Relaxed point defects in HgCd2O3 (R-3m)

Each is one defect in a periodic cell, named by the atoms that it adds and removes. Nearby atoms may have rearranged, and its site needn't be the most stable one. Unless it was free, the lattice is the bulk crystal's, which may come from another functional.

One Hg vacancy (Cd18Hg8O27, charge -2), relaxed in r2SCAN:
53
Lattice="-5.1296 -8.8848 0 5.1296 -8.8848 0 1.7099 -4.936 8.9424" pbc="T T T"
Hg 1.688 -14.86 0.032
Hg 0.007 -11.845 0.004
Hg -1.768 -8.876 0.03
Hg 3.44 -5.958 0
O 0.002 -17.765 2.029
O -1.724 -14.777 1.984
O 1.702 -14.791 2.021
O -3.403 -11.867 1.982
O 3.387 -11.855 1.951
O -0.001 -11.842 1.989
O -1.703 -8.89 2.02
O 1.682 -8.899 1.952
O -0.004 -5.919 1.98
Cd 1.638 -16.82 3.11
Cd 1.711 -10.855 3.144
Cd 5.126 -10.796 3.068
Cd 3.472 -7.929 3.068
Cd -0.016 -13.828 3.172
Cd 3.421 -13.816 3.158
Cd -1.727 -10.863 3.172
Cd 0.002 -7.894 3.157
Cd 1.709 -4.933 3.189
O -1.66 -12.803 4.432
O 5.094 -12.779 4.378
O 1.739 -6.968 4.378
O 3.419 -15.794 4.471
O 1.705 -12.824 4.471
O 0.003 -9.881 4.47
O 3.368 -9.902 4.508
O -0.031 -15.736 4.563
O -3.386 -9.925 4.563
Cd -0.002 -17.772 5.752
Cd 1.706 -14.811 5.784
Cd -0.003 -11.849 5.797
Cd 3.435 -11.841 5.769
Cd -1.712 -8.889 5.783
Cd 1.724 -8.876 5.768
Cd 0.07 -5.885 5.832
Cd -1.764 -14.776 5.873
Cd -3.418 -11.909 5.873
O 3.411 -13.814 6.922
O 0.006 -7.915 6.921
O 1.706 -4.94 6.912
O 1.712 -16.786 6.96
O 0.026 -13.805 6.989
O 1.709 -10.863 6.951
O -1.679 -10.85 6.991
O 5.112 -10.838 6.958
O 3.432 -7.928 6.956
Hg 3.477 -13.829 8.911
Hg 1.703 -10.861 8.936
Hg 3.399 -7.863 8.94
Hg 0.021 -7.846 8.909

One Hg vacancy (Cd18Hg8O27, charge -1, atomic moments summing to 0.9 μB), loosely relaxed in r2SCAN:
53
Lattice="-5.1296 -8.8848 0 5.1296 -8.8848 0 1.7099 -4.936 8.9424" pbc="T T T"
Hg 1.684 -14.867 0.032
Hg -1.774 -8.879 0.024
Hg 3.441 -5.961 0.005
Hg -0.01 -5.926 0.006
O -1.716 -14.79 1.991
O 1.706 -14.806 2.021
O -3.411 -11.85 1.978
O 0.007 -11.839 1.98
O 3.408 -11.836 1.953
O -1.71 -8.886 2.014
O 1.708 -8.89 1.962
O -0.004 -5.92 1.993
O 0.03 -17.739 2.063
Cd 3.416 -13.805 3.145
Cd 1.712 -10.856 3.144
Cd 5.129 -10.813 3.086
Cd 0.007 -7.904 3.141
Cd 3.46 -7.916 3.094
Cd 1.678 -16.802 3.151
Cd -0.01 -13.818 3.16
Cd -1.717 -10.866 3.158
Cd 1.712 -4.924 3.161
O -1.675 -12.813 4.443
O 5.103 -12.788 4.402
O 1.737 -6.945 4.408
O -0.029 -15.76 4.533
O 1.707 -12.83 4.471
O -3.395 -9.917 4.539
O 0.002 -9.875 4.47
O 3.383 -9.892 4.498
O -1.711 -6.91 4.471
Cd -0.004 -17.781 5.779
Cd -1.752 -14.789 5.847
Cd 1.701 -14.801 5.799
Cd -0.004 -11.849 5.797
Cd 3.425 -11.839 5.782
Cd -1.708 -8.9 5.795
Cd 1.718 -8.887 5.781
Cd 0.03 -5.903 5.79
Cd -3.421 -11.892 5.855
O 1.712 -16.785 6.947
O 3.418 -13.819 6.927
O 0.002 -7.899 6.919
O 3.424 -7.915 6.95
O 1.678 -4.967 6.879
O 0 -13.815 6.979
O -1.7 -10.869 6.988
O 1.702 -10.866 6.961
O 5.12 -10.855 6.963
Hg 1.718 -16.778 8.935
Hg 3.482 -13.825 8.916
Hg 3.397 -7.859 8.936
Hg 0.023 -7.837 8.909

One interstitial O atom (Cd18Hg9O28, charge -1, atomic moments summing to 0.9 μB), loosely relaxed in r2SCAN:
55
Lattice="-5.1296 -8.8848 0 5.1296 -8.8848 0 1.7099 -4.936 8.9424" pbc="T T T"
Hg -0.001 -11.84 0.048
Hg 3.415 -11.845 0.04
Hg 1.719 -8.901 0.041
Hg 1.485 -14.622 0.062
Hg -1.653 -9.152 0.058
Hg 3.399 -5.914 0.057
Hg 0.162 -5.842 0.064
Hg 1.709 -2.981 0.06
O 0.009 -17.764 1.975
O -0.004 -11.842 2.044
O 3.402 -11.834 2.03
O 1.715 -8.907 2.032
O -1.706 -14.798 2.052
O 1.611 -14.728 2.071
O -3.413 -11.843 2.054
O -1.689 -8.994 2.067
O 0.057 -5.893 2.077
Cd 1.722 -16.774 3.112
Cd 3.41 -13.821 3.15
Cd 5.127 -10.845 3.17
Cd 0 -7.908 3.155
Cd 3.432 -7.905 3.17
Cd 1.728 -4.925 3.22
Cd -0.022 -13.78 3.277
Cd -1.689 -10.891 3.272
Cd 1.682 -10.877 3.255
O 1.683 -18.732 4.481
O 0.008 -15.834 4.481
O 5.119 -12.826 4.515
O 3.449 -9.857 4.47
O -1.7 -6.905 4.47
O 1.715 -6.927 4.517
O -1.696 -12.824 4.578
O 1.707 -12.819 4.568
O 0.011 -9.881 4.57
Cd 0.011 -17.766 5.836
Cd -1.701 -14.849 5.821
Cd 1.749 -14.828 5.791
Cd 3.435 -11.851 5.82
Cd -3.452 -11.827 5.817
Cd 1.721 -8.88 5.822
Cd -1.708 -8.843 5.791
Cd 0.013 -5.923 5.809
Cd -0.018 -11.854 6.186
O 1.724 -16.778 6.995
O 0.041 -14.052 6.98
O 3.45 -13.838 6.996
O 5.118 -10.855 7.006
O 1.86 -10.784 6.987
O -1.904 -10.71 6.985
O 0.007 -7.88 6.994
O 3.421 -7.916 7.01
O 1.729 -4.932 6.951
O -0.175 -11.911 8.633
Hg -3.388 -13.806 8.934

One interstitial Hg atom (Cd18Hg10O27, charge +2), loosely relaxed in r2SCAN:
55
Lattice="-5.1296 -8.8848 0 5.1296 -8.8848 0 1.7099 -4.936 8.9424" pbc="T T T"
Hg -0.013 -11.819 0.013
Hg -4.974 -8.84 0.161
O -2.085 -9.083 1.785
O -1.703 -14.809 1.942
O 1.911 -9.016 1.95
O 1.66 -14.831 1.956
O -3.521 -11.914 1.977
O 3.462 -11.91 1.964
O -0.021 -11.743 2.005
O -0.033 -6.194 1.981
O -0.065 -17.896 2.094
Cd -0.127 -8.516 2.409
Cd 1.595 -16.814 3.119
Cd -0.01 -13.799 3.108
Cd 3.368 -13.826 3.06
Cd -1.82 -10.933 3.139
Cd 3.478 -7.896 3.138
Cd 1.74 -4.94 3.069
Cd 1.772 -10.921 3.162
Cd 5.111 -10.94 3.225
O 3.12 -15.806 4.419
O -1.703 -12.813 4.436
O 1.721 -12.822 4.421
O -0.029 -9.724 4.389
O 0.002 -15.787 4.456
O -3.419 -9.873 4.474
O 3.414 -9.865 4.493
Hg 0.006 -6.869 4.477
O 2.017 -6.876 4.496
O 0.031 -4.076 4.529
Cd 0.02 -11.743 5.689
Cd 0.014 -17.784 5.804
Cd -1.592 -14.762 5.798
Cd 1.652 -14.797 5.776
Cd -3.296 -11.75 5.767
Cd 3.345 -11.761 5.754
Cd -1.729 -8.856 5.84
Cd 1.754 -8.853 5.845
Cd 5.244 -14.117 6.545
O 0.066 -13.675 6.819
O 5.153 -10.969 6.906
O -1.607 -10.767 6.936
O 1.662 -10.765 6.949
O 0.03 -7.587 6.934
O 1.703 -16.769 6.969
O 3.197 -13.666 6.979
O 3.473 -7.867 6.955
O -3.034 -13.604 7.128
Hg -0.145 -13.849 8.754
Hg 3.406 -13.811 8.932
Hg 1.664 -10.901 8.931
Hg 5.142 -10.886 8.896
Hg -1.687 -10.804 8.918
Hg 3.394 -7.938 8.938
Hg 0.043 -7.823 8.924

One interstitial Cd atom (Cd19Hg9O27, charge +2), relaxed in r2SCAN:
55
Lattice="-5.1296 -8.8848 0 5.1296 -8.8848 0 1.7099 -4.936 8.9424" pbc="T T T"
Hg -5.051 -8.834 0.033
Hg 3.424 -6.119 0.098
Hg 1.541 -2.856 0.102
O 1.723 -14.473 1.763
O 0.084 -11.804 1.819
O -1.392 -9.047 1.756
O 3.503 -11.739 1.925
O 1.849 -8.873 1.927
O -0.061 -5.959 1.93
O 0.245 -17.628 2.043
O -1.732 -14.789 2.045
O -3.414 -11.867 2.049
Cd -2.893 -7.605 2.254
Cd -0.002 -13.711 3.045
Cd -1.608 -10.921 3.043
Cd 3.458 -13.726 3.077
Cd 5.155 -10.883 3.147
Cd 1.759 -10.835 3.05
Cd 0.108 -7.913 3.078
Cd 3.409 -7.863 3.145
Cd 1.679 -4.952 3.14
O 3.204 -15.914 4.258
Cd 0.863 -17.27 4.43
O -0.161 -15.504 4.406
O -1.692 -12.823 4.407
O 1.767 -12.763 4.358
O -3.231 -10.143 4.399
O 0.092 -9.859 4.358
O 3.641 -9.747 4.547
O 1.646 -6.903 4.457
O -0.026 -4.005 4.457
Cd 1.719 -14.768 5.67
Cd 3.415 -11.939 5.738
Cd 0.071 -11.806 5.674
Cd -1.669 -8.893 5.671
Cd 1.625 -8.843 5.738
Cd -1.767 -14.723 5.77
Cd -3.373 -11.929 5.765
Cd 0.002 -5.919 5.776
Cd -0.536 -18.073 6.565
O 1.471 -16.92 6.775
O 0.039 -13.774 6.765
O -1.645 -10.848 6.768
O 3.373 -13.923 6.896
O 1.822 -10.795 6.887
O -0.111 -7.881 6.894
O 1.677 -4.95 6.994
O 5.155 -11.192 7.052
O 3.134 -7.709 7.056
Hg 0.204 -13.897 8.711
Hg -1.671 -10.652 8.717
Hg 1.657 -16.819 8.781
Hg 5.108 -16.711 8.881
Hg 3.472 -13.878 8.883
Hg 1.732 -10.848 8.879

O in place of one Hg atom (Cd18Hg8O28, charge -2), loosely relaxed in r2SCAN:
54
Lattice="-5.1296 -8.8848 0 5.1296 -8.8848 0 1.7099 -4.936 8.9424" pbc="T T T"
Hg 1.67 -14.867 0.013
Hg -3.45 -11.782 0.009
Hg 0.015 -11.837 0.028
Hg -1.763 -8.886 0.018
O 3.422 -11.816 1.939
O 1.737 -8.877 1.934
O -1.711 -14.784 1.989
O 1.696 -14.77 1.999
O -3.395 -11.859 1.997
O -0.009 -11.844 2.02
O -1.683 -8.906 2.004
O -0.019 -5.925 1.986
O 0.032 -17.752 2.146
Cd 1.68 -16.796 3.117
Cd 3.404 -13.782 3.113
Cd 1.73 -10.835 3.115
Cd 5.134 -10.795 3.092
Cd 0.028 -7.92 3.11
Cd 3.477 -7.921 3.091
Cd 1.706 -4.939 3.143
Cd -0.02 -13.832 3.177
Cd -1.728 -10.861 3.182
O -1.74 -6.929 4.42
O 1.731 -6.924 4.414
O -0.015 -3.915 4.393
O -1.732 -12.848 4.505
O 1.689 -12.819 4.45
O 0.001 -9.884 4.457
O 3.361 -9.898 4.543
O -0.022 -15.724 4.577
O -3.368 -9.917 4.573
Cd -0.045 -5.937 5.708
Cd 0.003 -17.763 5.763
Cd -1.767 -14.805 5.849
Cd 1.691 -14.802 5.803
Cd -3.452 -11.876 5.835
Cd -0.008 -11.852 5.786
Cd 3.421 -11.841 5.776
Cd -1.707 -8.895 5.804
Cd 1.715 -8.882 5.781
O 3.405 -13.812 6.867
O 0.014 -7.895 6.887
O 1.56 -4.979 6.927
O 1.719 -16.783 6.981
O -0.039 -13.808 6.974
O -1.711 -10.892 6.969
O 1.687 -10.87 6.953
O 5.118 -10.847 6.954
O 3.418 -7.9 6.965
O 6.312 -13.959 8.355
Hg 3.693 -13.813 8.868
Hg 5.182 -10.95 8.941
Hg 1.686 -10.878 8.938
Hg 0.117 -7.684 8.883

O in place of one Hg atom (Cd18Hg8O28, charge -1, atomic moments summing to 0.9 μB), loosely relaxed in r2SCAN:
54
Lattice="-5.1296 -8.8848 0 5.1296 -8.8848 0 1.7099 -4.936 8.9424" pbc="T T T"
Hg 1.678 -14.844 0.007
Hg -0.006 -11.852 0.031
Hg -3.452 -11.789 0.011
Hg -1.77 -8.892 0.004
Hg 3.456 -5.987 0.005
Hg -0.018 -5.926 0.004
O 0.038 -17.759 2.01
O -1.709 -14.792 1.994
O 1.707 -14.764 1.99
O -3.4 -11.856 1.997
O -0.014 -11.849 2.023
O 3.416 -11.831 1.963
O -1.675 -8.899 1.986
O 1.709 -8.882 1.96
O -0.011 -5.92 1.992
Cd 1.673 -16.802 3.071
Cd 3.409 -13.796 3.129
Cd 1.718 -10.848 3.138
Cd 5.136 -10.78 3.068
Cd 0.011 -7.908 3.13
Cd 3.498 -7.938 3.055
Cd 1.711 -4.936 3.134
Cd -0.008 -13.831 3.168
Cd -1.724 -10.852 3.17
O -1.739 -6.925 4.431
O 0.004 -15.761 4.522
O -1.747 -12.856 4.527
O 1.701 -12.826 4.469
O -3.386 -9.882 4.525
O 0 -9.878 4.47
O 3.388 -9.882 4.508
O 1.719 -6.901 4.455
O 0.008 -3.942 4.455
Cd -0.038 -5.941 5.699
Cd 0.004 -17.763 5.774
Cd -1.709 -14.837 5.782
Cd 1.702 -14.81 5.794
Cd -3.436 -11.815 5.789
Cd -0.002 -11.848 5.792
Cd 3.424 -11.837 5.777
Cd -1.71 -8.881 5.799
Cd 1.717 -8.883 5.78
O 3.439 -13.826 6.908
O 0.015 -7.863 6.912
O 1.712 -16.782 6.983
O -0.042 -13.821 6.957
O -1.713 -10.88 6.961
O 1.701 -10.865 6.958
O 5.128 -10.861 6.957
O 3.41 -7.886 6.963
O 1.64 -4.931 7.056
O 6.334 -13.964 8.373
Hg 3.497 -13.822 8.91
Hg 0.05 -7.793 8.913

O in place of one Hg atom (Cd18Hg8O28, charge +1, atomic moments summing to 0.9 μB), loosely relaxed in r2SCAN:
54
Lattice="-5.1296 -8.8848 0 5.1296 -8.8848 0 1.7099 -4.936 8.9424" pbc="T T T"
O 4.772 -8.596 0.325
O 0.016 -17.764 1.64
O -1.713 -14.829 1.949
O 1.687 -14.814 1.92
O -1.743 -8.87 1.931
O -3.439 -11.842 1.963
O -0.017 -11.841 1.956
O 3.428 -11.824 1.967
O 1.717 -8.865 1.972
O -0.016 -5.92 1.961
Cd 1.727 -16.752 3.098
Cd -0.008 -13.819 3.091
Cd 3.395 -13.822 3.091
Cd 1.694 -10.856 3.113
Cd 5.119 -10.884 3.107
Cd -1.723 -10.844 3.085
Cd -0.023 -7.901 3.096
Cd 3.397 -7.889 3.12
Cd 1.704 -4.941 3.084
O 1.657 -18.725 4.356
O -0.002 -15.827 4.37
O 1.707 -12.842 4.43
O -0.02 -9.86 4.435
O 3.447 -9.855 4.391
O -1.722 -6.906 4.428
O -1.767 -12.863 4.492
O 1.701 -6.854 4.518
O 0.035 -3.98 4.514
Cd -1.678 -14.835 5.721
Cd -3.429 -11.796 5.693
Cd -0.007 -11.844 5.749
Cd -0.043 -5.944 5.739
Cd -0.009 -17.768 5.773
Cd 1.707 -14.799 5.772
Cd 3.408 -11.847 5.767
Cd -1.712 -8.879 5.768
Cd 1.702 -8.886 5.772
O 1.706 -16.781 6.909
O -0.059 -13.831 6.886
O 3.457 -13.828 6.927
O -1.763 -10.9 6.88
O 1.701 -10.862 6.914
O 5.156 -10.898 6.901
O 0.006 -7.858 6.921
O 3.404 -7.867 6.909
O 2.01 -5.348 8.356
Hg 1.701 -16.777 8.901
Hg -0.084 -13.817 8.881
Hg 3.432 -13.812 8.918
Hg -1.752 -10.893 8.871
Hg 1.704 -10.857 8.907
Hg 5.135 -10.867 8.894
Hg 3.396 -7.867 8.906
Hg 0.028 -7.845 8.911

O in place of one Cd atom (Cd17Hg9O28, charge -2), loosely relaxed in r2SCAN:
54
Lattice="-5.1296 -8.8848 0 5.1296 -8.8848 0 1.7099 -4.936 8.9424" pbc="T T T"
Hg -1.665 -8.856 0.016
Hg -3.369 -5.901 0.016
Hg 1.693 -2.953 0.049
Hg 3.423 -11.799 0.053
Hg 1.747 -8.912 0.054
Hg -0.007 -5.929 0.122
Hg 3.421 -5.949 0.054
O 0.076 -17.713 1.838
O 0.055 -11.813 1.916
O 1.8 -14.787 1.999
O -1.705 -14.686 2.031
O -3.327 -11.887 2.028
O 3.504 -11.787 2.04
O -1.651 -8.814 1.998
O 1.795 -8.835 2.04
O 0.04 -5.897 2.101
Cd 0.062 -13.73 3.123
Cd -1.603 -10.852 3.119
Cd 1.69 -10.868 3.115
Cd 5.287 -10.811 3.138
Cd 3.531 -7.775 3.133
Cd 1.689 -16.796 3.237
Cd 3.445 -13.781 3.223
Cd 0.043 -7.894 3.224
Cd 1.744 -4.909 3.263
O 0.086 -15.571 4.343
O -3.179 -9.914 4.346
O -1.655 -12.802 4.493
O 1.743 -12.814 4.51
O 5.136 -12.807 4.488
O 0.034 -9.855 4.508
O 4.231 -9.392 4.455
O -1.663 -6.884 4.497
O 1.736 -6.92 4.488
O 2.981 -10.136 4.744
Cd -1.599 -14.881 5.754
Cd 1.676 -14.883 5.794
Cd 0.009 -11.843 5.798
Cd -3.417 -11.727 5.753
Cd -1.782 -8.883 5.793
Cd 0.031 -5.909 5.807
Cd 3.415 -11.943 5.945
Cd 1.635 -8.846 5.94
O 1.79 -4.908 6.806
O 1.66 -16.821 6.91
O 3.388 -13.95 7.012
O 0.024 -13.813 6.975
O -1.685 -10.851 6.976
O -0.11 -7.871 7.011
O 5.148 -11.187 7.068
O 1.649 -10.901 7.087
O 3.194 -7.761 7.052
Hg -3.33 -13.769 8.791
Hg 1.701 -16.795 8.857

O in place of one Cd atom (Cd17Hg9O28, charge -1, atomic moments summing to 0.9 μB), loosely relaxed in r2SCAN:
54
Lattice="-5.1296 -8.8848 0 5.1296 -8.8848 0 1.7099 -4.936 8.9424" pbc="T T T"
Hg -1.662 -8.846 0.017
Hg -3.361 -5.91 0.019
Hg 3.402 -11.788 0.112
Hg 1.763 -8.943 0.121
Hg 0.021 -5.923 0.058
O -1.688 -14.631 1.93
O 0.062 -11.808 1.907
O 0.033 -17.754 1.951
O 1.796 -14.788 2.004
O -3.273 -11.908 1.951
O -1.645 -8.819 2.003
O 0.052 -5.902 2.048
O 3.508 -11.752 2.109
O 1.845 -8.86 2.116
Cd 0.059 -13.727 3.109
Cd -1.602 -10.855 3.113
Cd 1.662 -10.891 3.135
Cd 5.361 -10.887 3.108
Cd 3.514 -7.665 3.084
Cd 1.697 -16.796 3.239
Cd 3.457 -13.804 3.202
Cd 0.041 -7.886 3.211
Cd 1.757 -4.912 3.22
O 0.05 -15.578 4.328
O -3.206 -9.937 4.338
O -1.664 -12.812 4.497
O 1.764 -12.786 4.508
O 0.075 -9.858 4.508
O 4.209 -9.387 4.486
O -1.662 -6.887 4.512
O 1.734 -6.905 4.49
O 0.016 -3.936 4.485
O 3.097 -10.076 4.78
Cd 1.656 -14.897 5.802
Cd -1.626 -14.848 5.787
Cd -3.413 -11.755 5.785
Cd 0.008 -11.844 5.812
Cd -1.811 -8.892 5.808
Cd 0.024 -5.917 5.835
Cd 3.417 -12.042 5.97
Cd 1.563 -8.803 5.965
O 1.61 -16.84 6.891
O 5.097 -11.035 6.939
O 1.747 -4.913 6.911
O 0.024 -13.807 6.975
O -1.683 -10.856 6.976
O 1.693 -10.878 7.02
O 3.249 -7.827 6.961
O 3.374 -13.994 7.079
O -0.155 -7.87 7.068
Hg 1.698 -16.787 8.843
Hg -3.38 -13.798 8.902
Hg 5.122 -10.833 8.881
Hg 3.43 -7.907 8.902

Cd in place of one O atom (Cd19Hg9O26, charge +4), loosely relaxed in r2SCAN:
54
Lattice="-5.1296 -8.8848 0 5.1296 -8.8848 0 1.7099 -4.936 8.9424" pbc="T T T"
Hg 1.702 -8.866 0.024
Hg -1.695 -2.978 0.02
Hg -0.054 -11.878 0.133
Hg -1.726 -14.727 0.199
Hg -3.357 -11.907 0.207
O 1.965 -14.932 1.718
O -1.686 -8.62 1.716
O -0.174 -6.023 1.856
O 0.022 -17.756 1.961
O 3.458 -11.845 2.016
O 1.73 -8.854 2.02
O -1.697 -14.641 2.24
O -3.264 -11.925 2.249
O -0.108 -11.916 2.172
Cd 0.471 -14.116 2.951
Cd -1.72 -10.313 2.964
Cd 1.72 -16.783 3.096
Cd 3.422 -13.817 3.123
Cd 1.752 -10.839 3.132
Cd 0.005 -7.9 3.124
Cd 1.29 -5.182 3.091
Cd 5.123 -10.821 3.166
Cd 3.45 -7.927 3.167
Cd -1.642 -12.804 3.68
O 1.694 -12.864 4.412
O -0.025 -9.873 4.414
O -1.704 -6.911 4.416
O 1.71 -18.742 4.477
O 0.013 -15.806 4.478
O 5.151 -12.829 4.515
O 3.446 -9.86 4.546
O 1.728 -6.893 4.513
Cd 0.125 -11.771 5.724
Cd 1.729 -14.849 5.84
Cd 3.455 -11.841 5.831
Cd 1.729 -8.865 5.831
Cd -1.739 -8.839 5.842
Cd -0.013 -17.775 5.91
Cd -1.758 -15.001 5.909
Cd -3.6 -11.788 5.906
Cd -0.049 -5.949 5.898
O -0.091 -13.781 6.688
O -1.715 -10.946 6.692
O 1.731 -10.858 6.862
O 1.728 -4.923 6.899
O 3.377 -13.802 6.973
O -0.001 -7.944 6.969
O 1.696 -16.787 7.076
O 5.077 -10.838 7.148
O 3.408 -7.961 7.156
Hg -0.038 -13.724 8.683
Hg -1.638 -10.941 8.686
Hg 1.672 -10.887 8.83
Hg -3.405 -13.81 8.908

One O vacancy (Cd50Hg25O74, charge +2), relaxed in r2SCAN:
149
Lattice="-8.5494 -4.936 8.9424 0 9.872 8.9424 -8.5494 4.936 -8.9424" pbc="T T T"
O -8.549 4.937 -6.953
O -10.25 3.954 -4.432
O -6.848 3.955 -4.435
O -8.549 6.9 -4.434
Cd -13.691 1.968 -3.168
Cd -3.408 1.967 -3.169
Cd -8.551 10.874 -3.169
Cd -10.248 1.975 -3.126
Cd -6.852 1.974 -3.128
Cd -11.964 4.946 -3.126
Cd -8.549 4.936 -3.097
Cd -5.134 4.947 -3.129
Cd -10.266 7.888 -3.129
Cd -6.833 7.89 -3.129
O -11.979 2.957 -2.011
O -5.121 2.956 -2.016
O -8.551 8.896 -2.016
O -8.549 2.949 -1.914
O -10.269 5.93 -1.914
O -6.827 5.931 -1.92
Hg -13.706 0.002 0
Hg -10.262 0.001 0.001
Hg -6.838 0 -0.001
Hg -3.393 -0.001 0.001
Hg 0 0 0
Hg -12.014 2.936 -0.028
Hg -5.082 2.934 -0.034
Hg -1.697 2.939 0.001
Hg -3.419 5.923 0.001
Hg -8.55 8.941 -0.034
Hg -5.13 8.886 0
Hg -6.853 11.87 0
Hg -8.548 2.997 0.074
Hg -10.229 5.907 0.074
Hg -6.865 5.909 0.068
O -13.702 -0.011 1.989
O -10.262 0.03 1.991
O -6.837 0.029 1.99
O -3.395 -0.012 1.989
O -15.41 2.948 1.99
O -12.047 2.917 1.962
O -5.047 2.913 1.958
O -1.687 2.948 1.99
O -13.655 5.908 1.992
O -3.444 5.907 1.991
O -11.944 8.874 1.989
O -5.156 8.873 1.991
O -8.55 8.981 1.957
O -10.258 11.874 1.989
O -6.84 11.874 1.989
O -8.548 3.039 2.083
O -10.194 5.887 2.082
O -6.903 5.887 2.076
Cd -11.999 0.959 3.149
Cd -8.549 0.984 3.15
Cd -5.1 0.956 3.148
Cd -13.719 3.938 3.149
Cd -10.383 3.878 3.094
Cd -6.712 3.875 3.086
Cd -3.379 3.937 3.148
Cd -11.972 6.914 3.15
Cd -5.127 6.912 3.147
Cd -8.549 7.058 3.086
Cd -10.271 9.914 3.147
Cd -6.83 9.914 3.147
Cd -15.402 0.98 3.159
Cd -1.697 0.98 3.16
Cd -8.55 12.849 3.159
O -11.96 -0.972 4.472
O -8.55 -0.98 4.46
O -5.137 -0.974 4.472
O -13.67 1.98 4.483
O -10.221 2.038 4.475
O -6.874 2.033 4.472
O -3.427 1.978 4.483
O -15.371 4.937 4.472
O -11.895 4.938 4.475
O -5.205 4.935 4.468
O -1.728 4.936 4.471
O -10.225 7.84 4.471
O -6.878 7.835 4.468
O -13.673 7.895 4.46
O -3.429 7.893 4.46
O -11.962 10.847 4.471
O -5.139 10.845 4.471
O -8.55 10.853 4.483
Cd -8.55 -2.977 5.784
Cd -10.27 -0.041 5.796
Cd -6.828 -0.041 5.796
Cd -11.972 2.96 5.796
Cd -5.128 2.959 5.793
Cd -13.721 5.936 5.795
Cd -3.381 5.934 5.794
Cd -6.717 5.995 5.849
Cd -15.403 8.893 5.783
Cd -12 8.917 5.795
Cd -8.551 8.889 5.793
Cd -5.101 8.914 5.794
Cd -1.698 8.892 5.784
Cd -8.55 2.814 5.857
Cd -10.387 5.997 5.857
O -10.196 3.986 6.867
O -6.906 3.986 6.861
O -8.551 6.834 6.86
O -10.259 -2.002 6.954
O -6.842 -2.002 6.954
O -8.549 0.891 6.986
O -11.943 0.999 6.952
O -5.156 0.999 6.954
O -13.656 3.966 6.952
O -3.445 3.965 6.951
O -15.413 6.925 6.953
O -1.689 6.924 6.954
O -12.053 6.959 6.985
O -5.052 6.956 6.981
O -10.262 9.844 6.953
O -6.838 9.843 6.951
O -13.704 9.885 6.954
O -3.398 9.884 6.954
Hg -6.853 -1.998 8.943
Hg -5.131 0.986 8.944
Hg -10.234 3.964 8.875
Hg -6.871 3.965 8.869
Hg -3.419 3.951 8.941
Hg -8.551 6.876 8.869
Hg -1.698 6.935 8.942
Hg -8.55 0.932 8.977
Hg -12.018 6.939 8.977
Hg -5.085 6.937 8.971
O -10.273 3.942 10.863
O -6.83 3.943 10.857
O -8.551 6.923 10.857
O -8.549 0.977 10.96
O -11.979 6.917 10.959
O -5.121 6.916 10.954
Cd -8.55 4.936 12.04
Cd -8.549 -1.001 12.113
Cd -10.266 1.983 12.073
Cd -6.833 1.985 12.072
Cd -11.966 4.926 12.072
Cd -5.136 4.926 12.069
Cd -13.692 7.906 12.112
Cd -10.247 7.898 12.071
Cd -6.851 7.898 12.069
Cd -3.408 7.904 12.111
O -8.55 2.973 13.377
O -10.252 5.918 13.378
O -6.849 5.918 13.375
O -8.55 4.936 15.896
